Relaxed structures from a DFT study of these cases:
- a Si dangling bond (backed by two Si and one O) with added F near the interface of HfO2/SiO2 on Si(001) (model 2)
- a Si dangling bond (backed by two Si and one O) near the interface of HfO2/SiO2 on Si(001) (model 2)

They can include metastable forms and reference structures, such as a clean host or a free molecule. Learned potentials proposed many of the starting structures, and made any amorphous part.

A periodic cell (FH4Hf33O130Si122, charge +1), relaxed in r2SCAN:
290
Lattice="10.8885 0 0 0 10.8885 0 -0.2638 -0.329 39.0348" pbc="T T T"
O 7.907 8.032 0.154
O 2.71 8.099 0.228
O 2.632 2.602 0.322
Si 1.625 6.916 0.541
Si 8.989 9.212 0.507
Si 7.326 1.663 0.586
Si 6.807 6.917 0.629
Si 1.538 1.453 0.695
Si 8.946 3.474 0.673
Si 3.711 3.744 0.749
Si 3.812 9.225 0.692
Si 10.737 8.048 1.671
Si 5.434 2.562 1.802
Si 10.739 2.567 1.919
Si 8.001 5.279 1.856
Si 2.587 5.341 2.028
Si 5.335 8.068 2.035
Si 2.634 10.759 1.997
Si 8.061 10.796 1.996
Si 9.436 6.669 3.157
Si 1.157 9.371 3.194
Si 4.056 1.247 3.257
Si 9.48 1.187 3.347
Si 1.174 3.975 3.307
Si 6.657 3.971 3.263
Si 3.987 6.668 3.357
Si 6.666 9.47 3.351
Si 2.631 2.608 4.596
Si 8.066 2.62 4.594
Si 10.73 5.345 4.648
Si 2.526 8.035 4.58
Si 8.081 8.037 4.579
Si 5.335 5.295 4.689
Si 10.8 10.707 4.685
Si 5.308 10.795 4.704
Si 3.854 9.417 5.939
Si 1.281 1.227 5.978
Si 6.695 1.305 5.977
Si 3.957 3.954 6.027
Si 9.389 3.965 6.011
Si 1.233 6.68 6.006
Si 6.723 6.691 5.984
Si 9.411 9.357 6.021
Si 5.216 8.025 7.237
Si 8.069 -0.057 7.298
Si 10.793 2.582 7.336
Si 5.351 2.62 7.384
Si 2.606 5.327 7.38
Si 8.04 5.319 7.392
Si 10.79 8.024 7.4
Si 2.587 10.764 7.382
Si 6.378 9.673 8.402
Si 9.439 1.228 8.734
Si 3.954 1.263 8.702
Si 1.275 3.92 8.725
Si 9.52 6.56 8.745
Si 6.718 3.957 8.776
Si 3.984 6.678 8.76
Si 1.262 9.376 8.761
F 7.264 8.56 9.429
Si 5.269 -0.078 10.089
Si 2.641 2.595 10.086
Si 8.131 2.613 10.12
Si -0.061 5.22 10.141
Si 5.361 5.309 10.134
Si 2.627 8.026 10.143
Si 10.756 10.7 10.097
Si 8.388 7.67 10.437
Si 1.276 1.18 11.369
Si 6.775 1.182 11.382
Si 4.026 3.908 11.49
Si 1.253 6.625 11.479
Si 4.031 9.369 11.496
Si 9.485 3.923 11.586
Si 6.746 6.528 11.627
Si 9.489 9.349 11.599
Si 0.038 2.503 12.824
Si 5.451 2.49 12.778
Si 2.622 5.272 12.811
Si 2.604 10.765 12.771
Si -0.087 7.922 12.943
Si 5.448 8.045 12.887
Si 8.032 10.735 12.85
Si 8.078 5.215 13.032
Si 3.975 1.246 14.111
Si 9.502 1.173 14.126
Si 4.025 6.628 14.113
Si 1.307 9.367 14.148
Si 1.38 3.846 14.246
Si 6.725 3.759 14.312
Si 6.682 9.485 14.35
Si 9.364 6.675 14.42
Si 4.967 4.896 15.351
Si 10.557 4.905 15.429
Si 2.839 8.162 15.418
Si 3.395 3.115 15.453
Si 10.665 10.54 15.465
Si 8.392 2.622 15.589
Si 4.891 10.543 15.577
Si 8.293 8.461 15.734
O 9.437 3.829 15.932
O 3.916 9.277 15.948
O 9.552 9.462 16.027
H 0.411 0.313 16.636
O 2.089 7.444 16.66
O 0.488 5.294 16.753
H 5.258 5.255 16.767
O 5.066 0.419 17.005
O 8.08 1.837 16.97
O 3.803 2.715 17.013
O 7.557 8.328 17.197
Si 1.205 6.451 17.572
Si 4.659 1.695 17.945
O 0.019 7.315 18.234
Si 7.616 1.445 18.485
O 7.543 10.699 18.541
O 6.101 2.084 18.612
O 2.171 5.623 18.571
Si 7.582 9.088 18.649
O 3.878 7.47 19.108
O 3.599 1.498 19.175
O 8.926 8.621 19.415
O 4.225 9.991 19.438
O 6.342 8.496 19.532
O 8.661 2.023 19.573
Si 10.355 7.886 19.638
Si 3.094 6.201 19.754
Si 4.769 8.554 19.918
Si 3.649 0.339 20.279
O 4.224 5.197 20.272
O 0.6 8.764 20.307
O 10.471 3.818 20.583
O 9.958 6.593 20.598
Si 9.662 2.409 20.837
O 6.825 5.789 20.817
O 2.233 -0.12 20.964
O 10.745 1.162 21.017
O 2.035 6.565 20.95
Si 5.447 5.123 21.329
O 4.581 0.708 21.529
O 4.269 8.381 21.466
O 5.575 3.569 21.706
O 6.983 10.468 21.719
Hf 8.284 6.696 21.777
Hf 1.958 8.515 21.77
Si 1.026 0.55 21.946
Hf 0.272 5.241 21.86
O 8.778 2.46 22.203
O 9.129 8.645 22.23
Si 5.71 0.23 22.54
O 6.849 7.973 22.681
Si 7.735 9.375 22.671
O 0.679 10.022 22.71
O 5.101 5.778 22.829
O 1.69 1.579 22.95
O 9.243 5.438 22.88
O 0.582 7.373 23.004
O 0.031 3.689 23.065
O 2.057 5.034 23.157
O 6.123 1.498 23.472
Hf 5.429 3.51 23.648
O 2.937 8.21 23.568
Hf 4.941 7.725 23.661
O 5.423 9.998 23.712
Hf 9.148 3.34 23.947
O 8.2 10.101 24.042
Hf 1.651 3.196 24.144
Hf 10.373 8.889 24.074
O 3.703 2.771 24.327
O 7.223 3.995 24.289
Hf 1.966 6.576 24.506
O 8.952 7.748 25.006
Hf 6.722 0.372 25.238
O -0.098 2.422 25.228
O 3.83 6.537 25.197
O 8.29 1.864 25.281
O 6.163 7.497 25.316
O 0.647 5.234 25.36
O 0.11 10.276 25.442
O 0.662 7.843 25.647
O 5.23 4.333 25.874
O 9.113 4.484 25.94
Hf 9.972 6.348 26.139
O 5.854 1.922 26.154
O 2.078 3.367 26.16
Hf 9.827 0.84 26.297
Hf 3.93 2.672 26.438
Hf 7.191 3.584 26.41
Hf 7.482 8.543 26.508
O 5.743 10.006 26.458
O 8.242 10.462 26.539
Hf 5.172 6.246 26.771
Hf 0.246 3.72 27.038
O 3.316 0.875 27.195
Hf 1.239 9.461 27.185
O 3.11 8.709 27.294
O 6.862 5.221 27.54
O 8.95 7.529 27.513
O 9.736 2.339 27.689
O 0.058 0.058 27.903
O -0.142 5.568 27.88
O 6.225 7.745 27.883
Hf 4.528 10.055 28.147
O 3.819 6.092 28.248
O 7.249 2.781 28.314
O 3.866 3.366 28.344
O 1.126 2.692 28.525
O 0.756 8.06 28.515
O 6.471 10.056 29.107
Hf 2.834 1.707 29.152
Hf 2.731 7.601 29.245
O 2.358 10.219 29.178
Hf 9.929 7.119 29.31
O 4.642 0.814 29.375
Hf 10.48 1.38 29.45
Hf 7.171 4.474 29.533
O 8.607 0.715 29.615
Hf 6.61 1.251 29.564
O 8.885 5.422 29.747
O 4.416 8.561 29.678
Hf 6.364 8.062 29.941
Hf 4.105 4.65 30.005
O 5.901 5.973 30.003
O 8.508 8.364 30.112
O 5.668 3.151 30.273
O 1.421 1.232 30.515
O 2.69 5.945 30.512
O 2.904 3.157 30.822
O 10.486 10.405 30.787
O 10.462 2.846 31.037
O -0.165 6.44 31.017
O 1.865 8.2 31.052
Hf 1.616 10.169 31.174
Hf 8.508 10.268 31.22
O 7.846 3.802 31.387
O 7.024 1.088 31.501
Hf 9.692 4.714 31.578
O 6.738 9.203 31.683
Hf 1.357 2.7 32.02
O 3.364 10.414 32.044
O 4.924 4.683 32.149
Hf 1.557 6.518 32.241
Hf 6.154 2.836 32.325
O 0.803 4.573 32.488
O 5.41 7.373 32.543
O 1.096 0.71 32.909
O 4.732 1.575 32.941
Si 4.746 5.977 33.137
Si 6.164 8.705 33.123
O 8.85 10.324 33.197
Si 4.178 0.113 33.297
O 8.998 5.405 33.282
O 3.189 6.254 33.358
O 0.576 7.619 33.57
O 5.246 9.864 33.772
O 6.606 3.327 34.18
O 7.39 8.412 34.153
Si 1.645 0.902 34.416
O 1.579 2.603 34.371
O 5.617 5.765 34.475
O 3.126 0.319 34.562
Si 8.535 9.526 34.564
Si 9.243 5.162 34.845
O 10.183 3.822 34.992
Si 0.031 7.66 35.07
Si 6.416 4.551 35.187
O 9.895 8.91 35.219
Si 0.798 3.572 35.5
O 10.052 6.37 35.522
O 0.718 0.399 35.631
O 1.637 4.908 35.726
O 7.883 5.005 35.698
O 7.881 10.411 35.782
O 1.332 7.569 36.081
O 5.495 4.261 36.49
Si 1.927 6.186 36.694
O 0.728 2.68 36.851
O 3.545 6.209 36.888
Si 0.199 1.149 36.974
O 9.486 1.125 37.078
Si 8.319 0.011 37.248
Si 4.671 5.205 37.498
O 7.085 0.703 38.078
O 1.15 5.893 38.113
O 8.964 9.685 38.141
O 0.808 0.469 38.307
H 9.066 3.54 38.329
O 3.898 4.151 38.431
O 5.729 6.084 38.356
H 4.177 9.495 38.522

A periodic cell (FH4Hf33O130Si122, charge -1), relaxed in r2SCAN:
290
Lattice="10.8885 0 0 0 10.8885 0 -0.2638 -0.329 39.0348" pbc="T T T"
O 7.945 7.985 0.144
O 2.741 8.062 0.215
O 2.658 2.571 0.314
Si 9.015 9.171 0.53
Si 7.347 1.629 0.621
Si 1.648 6.891 0.574
Si 1.569 1.423 0.724
Si 8.97 3.437 0.705
Si 6.84 6.881 0.653
Si 3.839 9.186 0.717
Si 3.737 3.708 0.77
Si 10.769 8.021 1.706
Si 5.456 2.528 1.829
Si 10.768 2.529 1.944
Si 8.026 5.242 1.885
Si 2.618 5.31 2.041
Si 2.666 10.724 2.019
Si 8.086 10.752 2.012
Si 5.367 8.031 2.054
Si 9.461 6.638 3.181
Si 1.206 9.336 3.237
Si 4.088 1.208 3.291
Si 1.208 3.942 3.324
Si 6.688 3.923 3.297
Si 9.512 1.136 3.364
Si 4.022 6.627 3.377
Si 6.694 9.433 3.379
Si 2.663 2.578 4.625
Si 8.093 2.551 4.623
Si 2.597 8.009 4.626
Si 8.108 8 4.61
Si 5.367 5.259 4.711
Si 10.759 5.307 4.66
Si 10.833 10.672 4.713
Si 5.338 10.754 4.741
Si 1.321 1.19 6.008
Si 6.736 1.234 6.031
Si 9.423 3.91 6.01
Si 1.27 6.646 6.006
Si 6.749 6.648 6.007
Si 3.942 9.359 6.022
Si 3.99 3.918 6.061
Si 9.44 9.335 6.052
Si 10.824 2.554 7.348
Si 5.38 2.567 7.413
Si 2.619 5.299 7.396
Si 8.104 5.275 7.388
Si 5.343 8.022 7.362
Si 10.837 7.992 7.395
Si 2.631 10.727 7.408
Si 8.085 10.759 7.377
Si 4.003 1.2 8.742
Si 9.466 1.207 8.737
Si 1.276 3.909 8.739
Si 9.514 6.617 8.742
Si 6.699 9.431 8.719
Si 6.731 3.932 8.786
Si 3.982 6.651 8.768
Si 1.266 9.368 8.774
F 6.833 6.776 8.901
Si 7.955 7.875 9.999
Si 2.644 2.554 10.083
Si 8.132 2.583 10.12
Si 10.809 5.251 10.115
Si 2.628 8.012 10.147
Si 5.349 10.737 10.098
Si 10.725 10.665 10.118
Si 5.345 5.285 10.164
Si 1.246 1.17 11.357
Si 6.761 1.181 11.408
Si 9.323 9.268 11.449
Si 3.996 3.888 11.486
Si 1.229 6.628 11.475
Si 4.024 9.376 11.507
Si 9.464 3.951 11.56
Si 6.715 6.625 11.587
Si 0.01 2.515 12.803
Si 5.431 2.499 12.777
Si 2.596 5.268 12.801
Si 10.714 7.955 12.848
Si 8.04 10.717 12.826
Si 2.578 10.769 12.762
Si 5.406 8.042 12.913
Si 8.048 5.283 12.974
Si 3.958 1.247 14.104
Si 9.478 1.178 14.112
Si 3.984 6.625 14.12
Si 1.245 9.356 14.096
Si 1.351 3.849 14.236
Si 6.712 3.804 14.271
Si 6.662 9.496 14.343
Si 9.352 6.694 14.384
Si 4.943 4.896 15.343
Si 3.371 3.116 15.433
Si 10.527 4.921 15.401
Si 2.792 8.175 15.38
Si 10.643 10.544 15.442
Si 8.37 2.65 15.549
Si 4.865 10.541 15.559
Si 8.281 8.47 15.707
O 9.414 3.848 15.941
O 3.857 9.296 15.938
O 9.523 9.485 16.054
H 0.41 0.297 16.617
O 2.079 7.476 16.677
H 5.23 5.234 16.77
O 0.437 5.32 16.753
O 5.043 0.395 17.022
O 8.05 1.871 16.959
O 3.774 2.712 17.016
O 7.564 8.318 17.208
Si 1.174 6.478 17.534
Si 4.637 1.69 17.918
O 0.002 7.361 18.219
Si 7.594 1.456 18.45
O 6.074 2.07 18.623
O 2.108 5.648 18.583
Si 7.574 9.095 18.629
O 7.557 10.708 18.553
O 3.88 7.454 19.128
O 3.586 1.502 19.179
O 6.333 8.519 19.543
O 8.882 8.6 19.471
O 4.183 9.974 19.457
O 8.632 2.035 19.57
Si 10.343 7.906 19.616
Si 3.058 6.199 19.742
Si 4.764 8.549 19.919
Si 3.637 0.347 20.27
O 4.164 5.173 20.286
O 0.574 8.781 20.324
O 10.468 3.805 20.599
O 9.973 6.597 20.578
Si 9.64 2.398 20.814
O 6.777 5.805 20.788
O 2.224 -0.114 20.982
O 10.724 1.151 21.005
O 2.02 6.581 20.963
Si 5.412 5.121 21.308
O 4.566 0.709 21.531
O 4.271 8.376 21.479
O 5.571 3.571 21.699
Hf 8.261 6.727 21.693
O 6.983 10.49 21.74
Hf 0.248 5.259 21.832
Hf 1.951 8.528 21.753
Si 1.007 0.557 21.939
O 8.782 2.45 22.205
O 9.119 8.659 22.252
Si 5.696 0.244 22.542
O 6.835 7.979 22.663
Si 7.718 9.38 22.682
O 0.668 10.037 22.722
O 9.185 5.463 22.817
O 5.081 5.768 22.823
O 1.647 1.609 22.939
O 0.569 7.381 23.01
O -0.002 3.755 23.102
O 2.053 5.04 23.157
O 6.098 1.514 23.483
Hf 5.405 3.541 23.635
Hf 4.925 7.734 23.637
O 2.922 8.221 23.567
O 5.406 10.01 23.714
Hf 9.117 3.346 23.933
Hf 1.628 3.213 24.142
Hf 10.367 8.886 24.062
O 8.161 10.087 24.072
O 3.688 2.787 24.326
O 7.2 4.004 24.291
Hf 1.959 6.582 24.494
O 8.95 7.749 25.014
Hf 6.699 0.381 25.239
O -0.118 2.429 25.227
O 3.824 6.545 25.189
O 8.272 1.872 25.283
O 6.153 7.51 25.304
O 0.652 5.246 25.38
O 0.091 10.279 25.442
O 0.66 7.851 25.653
O 5.216 4.343 25.877
O 9.103 4.496 25.936
Hf 9.97 6.355 26.145
O 5.841 1.927 26.178
O 2.061 3.358 26.16
Hf 9.814 0.847 26.296
Hf 3.919 2.682 26.434
Hf 7.178 3.591 26.406
Hf 7.483 8.552 26.489
O 5.727 10.012 26.457
O 8.225 10.479 26.554
Hf 5.17 6.262 26.76
Hf 0.235 3.723 27.038
O 3.308 0.885 27.195
Hf 1.226 9.462 27.17
O 3.1 8.724 27.291
O 6.856 5.229 27.534
O 8.949 7.544 27.514
O 9.733 2.341 27.692
O 0.057 0.064 27.899
O -0.154 5.57 27.889
O 6.233 7.753 27.874
Hf 4.518 10.069 28.148
O 3.817 6.107 28.237
O 7.255 2.792 28.312
O 3.854 3.379 28.341
O 1.119 2.7 28.531
O 0.753 8.069 28.513
O 6.461 10.067 29.104
Hf 2.83 1.716 29.155
Hf 2.727 7.61 29.241
O 2.365 10.235 29.186
Hf 9.925 7.132 29.314
O 4.643 0.833 29.37
Hf 10.482 1.381 29.454
Hf 7.168 4.485 29.528
O 8.609 0.718 29.612
Hf 6.615 1.26 29.56
O 4.415 8.567 29.67
O 8.875 5.442 29.752
Hf 6.366 8.077 29.933
Hf 4.103 4.657 30.001
O 5.897 5.984 29.994
O 8.508 8.378 30.113
O 5.669 3.16 30.263
O 1.424 1.239 30.522
O 2.687 5.952 30.498
O 2.905 3.164 30.825
O 10.489 10.414 30.787
O 10.46 2.842 31.047
O -0.161 6.447 31.013
O 1.867 8.207 31.048
Hf 1.623 10.177 31.184
Hf 8.51 10.283 31.236
O 7.85 3.804 31.374
O 7.033 1.096 31.496
Hf 9.697 4.72 31.576
O 6.741 9.217 31.676
Hf 1.36 2.702 32.032
O 3.378 10.411 32.039
O 4.931 4.69 32.137
Hf 1.562 6.524 32.243
Hf 6.158 2.848 32.322
O 0.81 4.58 32.474
O 5.427 7.38 32.527
O 1.111 0.705 32.912
O 4.742 1.575 32.921
Si 4.763 5.986 33.129
Si 6.18 8.709 33.12
O 8.851 10.33 33.204
Si 4.19 0.116 33.293
O 9.005 5.4 33.275
O 3.206 6.265 33.336
O 0.594 7.617 33.572
O 5.259 9.868 33.765
O 7.409 8.41 34.139
O 6.606 3.338 34.166
Si 1.656 0.905 34.426
O 1.582 2.605 34.362
O 5.64 5.774 34.457
O 3.144 0.33 34.553
Si 8.549 9.527 34.582
Si 9.253 5.158 34.844
O 10.195 3.821 34.976
Si 0.054 7.655 35.081
Si 6.417 4.555 35.192
O 9.92 8.909 35.203
Si 0.804 3.57 35.514
O 10.057 6.372 35.507
O 0.744 0.391 35.636
O 1.638 4.908 35.727
O 7.89 5.002 35.686
O 7.891 10.389 35.798
O 1.352 7.552 36.08
O 5.489 4.257 36.472
Si 1.943 6.172 36.728
O 0.732 2.665 36.845
O 3.562 6.181 36.892
Si 0.218 1.128 36.998
O 9.506 1.087 37.06
Si 8.337 -0.022 37.281
Si 4.685 5.181 37.53
O 7.108 0.678 38.09
O 1.154 5.879 38.123
O 8.988 9.644 38.143
O 0.838 0.451 38.312
H 9.082 3.488 38.35
O 3.915 4.106 38.427
O 5.761 6.049 38.36
H 4.201 9.454 38.541

A periodic cell (FH4Hf33O130Si122, charge +1), relaxed in HSE06:
290
Lattice="10.8885 0 0 0 10.8885 0 -0.2638 -0.329 39.0348" pbc="T T T"
O 7.916 8.022 0.189
O 2.704 8.099 0.279
O 2.645 2.6 0.36
Si 8.991 9.203 0.537
Si 7.335 1.657 0.623
Si 1.623 6.916 0.584
Si 1.55 1.45 0.716
Si 8.949 3.466 0.715
Si 6.811 6.912 0.651
Si 3.813 9.221 0.724
Si 3.722 3.74 0.784
Si 10.736 8.044 1.706
Si 5.442 2.554 1.832
Si 10.748 2.557 1.944
Si 8.002 5.276 1.882
Si 2.638 10.756 2.023
Si 8.067 10.786 2.025
Si 2.591 5.335 2.058
Si 5.339 8.061 2.058
Si 9.438 6.661 3.181
Si 1.161 9.368 3.218
Si 4.062 1.24 3.28
Si 1.179 3.966 3.33
Si 6.663 3.966 3.285
Si 9.489 1.176 3.369
Si 3.994 6.661 3.381
Si 6.67 9.462 3.374
Si 2.637 2.601 4.614
Si 8.075 2.614 4.605
Si 2.531 8.029 4.597
Si 8.085 8.028 4.597
Si 5.34 5.286 4.708
Si 10.733 5.336 4.665
Si 10.806 10.699 4.707
Si 5.312 10.787 4.722
Si 1.289 1.219 5.992
Si 6.701 1.302 5.983
Si 3.961 3.946 6.042
Si 9.396 3.955 6.024
Si 1.237 6.672 6.017
Si 6.729 6.681 5.998
Si 9.414 9.348 6.035
Si 3.86 9.407 5.954
Si 5.221 8.011 7.246
Si 8.073 -0.059 7.298
Si 10.8 2.572 7.344
Si 5.356 2.611 7.391
Si 2.609 5.318 7.387
Si 8.046 5.308 7.4
Si 10.794 8.014 7.409
Si 2.592 10.754 7.393
Si 6.382 9.667 8.402
Si 9.444 1.218 8.736
Si 3.961 1.253 8.706
Si 1.282 3.909 8.728
Si 9.528 6.546 8.749
Si 6.724 3.946 8.78
Si 3.986 6.667 8.763
Si 1.267 9.366 8.765
F 7.3 8.573 9.418
Si 2.648 2.585 10.086
Si 8.138 2.603 10.117
Si -0.054 5.207 10.139
Si 5.362 5.296 10.13
Si 2.63 8.015 10.141
Si 10.759 10.69 10.095
Si 5.272 10.799 10.089
Si 8.395 7.662 10.436
Si 1.279 1.171 11.361
Si 6.782 1.171 11.373
Si 4.032 3.897 11.487
Si 1.258 6.613 11.473
Si 4.033 9.358 11.491
Si 9.491 3.913 11.581
Si 6.745 6.52 11.616
Si 9.498 9.342 11.599
Si 0.044 2.493 12.816
Si 5.46 2.478 12.766
Si 2.627 5.26 12.801
Si 8.037 10.726 12.841
Si 2.606 10.754 12.756
Si -0.08 7.911 12.931
Si 5.449 8.032 12.876
Si 8.081 5.207 13.013
Si 3.981 1.232 14.087
Si 9.506 1.164 14.116
Si 4.026 6.615 14.1
Si 1.313 9.356 14.132
Si 1.387 3.834 14.234
Si 6.735 3.748 14.292
Si 6.685 9.471 14.331
Si 9.365 6.665 14.396
Si 4.971 4.878 15.323
Si 3.402 3.098 15.426
Si 10.561 4.9 15.407
Si 2.841 8.152 15.403
Si 10.668 10.526 15.445
Si 8.401 2.62 15.574
Si 4.895 10.53 15.55
Si 8.297 8.447 15.711
O 9.44 3.83 15.907
O 3.922 9.265 15.916
O 9.56 9.439 15.99
H 0.409 0.29 16.623
O 2.088 7.444 16.646
H 5.264 5.235 16.738
O 0.488 5.303 16.726
O 5.073 0.405 16.976
O 8.091 1.843 16.957
O 3.81 2.695 16.983
O 7.567 8.323 17.176
Si 1.206 6.449 17.554
Si 4.665 1.677 17.915
O 0.023 7.307 18.224
Si 7.625 1.438 18.466
O 2.167 5.612 18.548
O 7.566 10.692 18.517
O 6.106 2.064 18.582
Si 7.582 9.083 18.626
O 3.607 1.479 19.144
O 3.895 7.43 19.076
O 8.91 8.593 19.405
O 4.175 9.96 19.393
O 6.325 8.513 19.498
O 8.662 2.013 19.56
Si 10.349 7.874 19.622
Si 3.092 6.181 19.732
Si 4.752 8.54 19.88
Si 3.638 0.317 20.244
O 4.21 5.173 20.265
O 0.585 8.756 20.294
O 10.47 3.8 20.572
O 9.954 6.586 20.583
Si 9.66 2.396 20.826
O 6.808 5.782 20.801
O 2.225 -0.123 20.944
O 2.03 6.556 20.92
O 10.743 1.152 21.01
Si 5.437 5.107 21.315
O 4.244 8.371 21.423
O 4.587 0.668 21.484
O 5.576 3.558 21.695
Hf 8.273 6.688 21.749
Hf 1.956 8.499 21.743
O 6.983 10.454 21.734
Hf 0.259 5.226 21.847
Si 1.025 0.539 21.931
O 8.778 2.444 22.189
O 9.103 8.639 22.25
Si 5.689 0.201 22.527
O 6.828 7.944 22.66
Si 7.698 9.347 22.69
O 0.684 10.01 22.696
O 9.231 5.427 22.843
O 5.091 5.754 22.817
O 1.683 1.566 22.939
O 0.58 7.358 22.986
O 0.016 3.68 23.06
O 2.034 5.019 23.144
O 6.078 1.472 23.464
O 2.928 8.176 23.534
Hf 5.422 3.509 23.633
Hf 4.93 7.713 23.653
O 5.386 9.963 23.68
Hf 9.135 3.324 23.935
Hf 1.632 3.18 24.135
Hf 10.381 8.863 24.054
O 8.119 10.043 24.086
O 3.691 2.799 24.326
O 7.214 3.976 24.279
Hf 1.964 6.56 24.489
O 8.958 7.723 24.985
Hf 6.701 0.385 25.237
O -0.115 2.41 25.218
O 3.823 6.547 25.196
O 8.281 1.855 25.274
O 6.151 7.504 25.302
O 0.648 5.223 25.363
O 0.076 10.248 25.438
O 0.657 7.823 25.62
O 5.23 4.365 25.864
O 9.103 4.476 25.918
O 5.838 1.959 26.124
Hf 9.974 6.337 26.133
O 2.058 3.343 26.151
Hf 9.819 0.83 26.3
Hf 3.934 2.738 26.427
Hf 7.184 3.595 26.403
Hf 7.509 8.553 26.455
O 5.726 10.035 26.454
O 8.227 10.478 26.547
Hf 5.173 6.281 26.778
Hf 0.231 3.706 27.03
O 3.102 8.783 27.241
Hf 1.206 9.422 27.184
O 3.354 0.968 27.269
O 6.848 5.223 27.54
O 8.971 7.548 27.488
O 9.74 2.322 27.689
O 6.278 7.763 27.848
O 0.071 0.056 27.896
O -0.188 5.537 27.871
Hf 4.498 10.116 28.14
O 7.231 2.789 28.309
O 3.88 3.491 28.333
O 3.832 6.193 28.27
O 1.119 2.715 28.535
O 0.748 7.994 28.484
O 6.469 10.112 29.086
Hf 2.899 1.884 29.18
O 2.317 10.03 29.207
Hf 9.925 7.104 29.305
Hf 2.723 7.713 29.287
O 4.611 0.828 29.44
Hf 10.514 1.377 29.455
Hf 7.168 4.483 29.53
Hf 6.605 1.265 29.583
O 4.463 8.608 29.65
O 8.615 0.761 29.66
O 8.874 5.429 29.766
Hf 6.408 8.122 29.882
Hf 4.131 4.779 30.021
O 5.936 6.023 30
O 8.546 8.414 30.085
O 5.652 3.194 30.273
O 1.504 1.246 30.496
O 2.718 6.04 30.543
O 2.899 3.27 30.815
O 10.502 10.477 30.813
O 10.495 2.844 31.041
O -0.166 6.422 31.016
O 1.809 8.222 31.104
Hf 1.629 10.19 31.195
Hf 8.524 10.302 31.248
O 7.846 3.791 31.377
O 6.999 1.101 31.519
Hf 9.693 4.704 31.586
O 6.775 9.175 31.684
Hf 1.38 2.724 32.022
O 4.947 4.751 32.149
O 3.365 10.388 32.087
Hf 6.137 2.868 32.323
Hf 1.543 6.524 32.266
O 0.793 4.575 32.499
O 5.352 7.434 32.637
O 1.133 0.758 32.922
O 4.671 1.627 32.89
Si 6.169 8.745 33.137
Si 4.731 6.011 33.178
O 8.853 10.34 33.225
Si 4.185 0.154 33.297
O 9 5.369 33.298
O 3.166 6.228 33.387
O 0.56 7.595 33.608
O 5.308 9.961 33.759
O 6.559 3.322 34.192
O 7.385 8.44 34.173
Si 1.671 0.937 34.436
O 1.59 2.63 34.403
O 5.602 5.763 34.506
O 3.155 0.361 34.579
Si 8.535 9.54 34.59
Si 9.233 5.147 34.864
O 10.185 3.821 35.028
Si 0.011 7.649 35.102
Si 6.394 4.542 35.206
O 9.89 8.91 35.236
Si 0.798 3.577 35.535
O 10.018 6.368 35.544
O 0.746 0.414 35.642
O 7.869 4.975 35.704
O 1.624 4.913 35.775
O 7.891 10.417 35.816
O 1.305 7.561 36.12
O 5.481 4.264 36.515
Si 1.914 6.188 36.739
O 0.73 2.678 36.879
O 3.53 6.206 36.935
Si 0.22 1.144 36.993
O 9.51 1.105 37.106
Si 8.333 0.006 37.282
Si 4.668 5.207 37.53
O 7.106 0.705 38.115
O 1.141 5.901 38.158
O 8.966 9.678 38.176
O 0.835 0.47 38.325
H 9.066 3.523 38.369
O 5.732 6.085 38.379
O 3.918 4.151 38.476
H 4.171 9.484 38.549
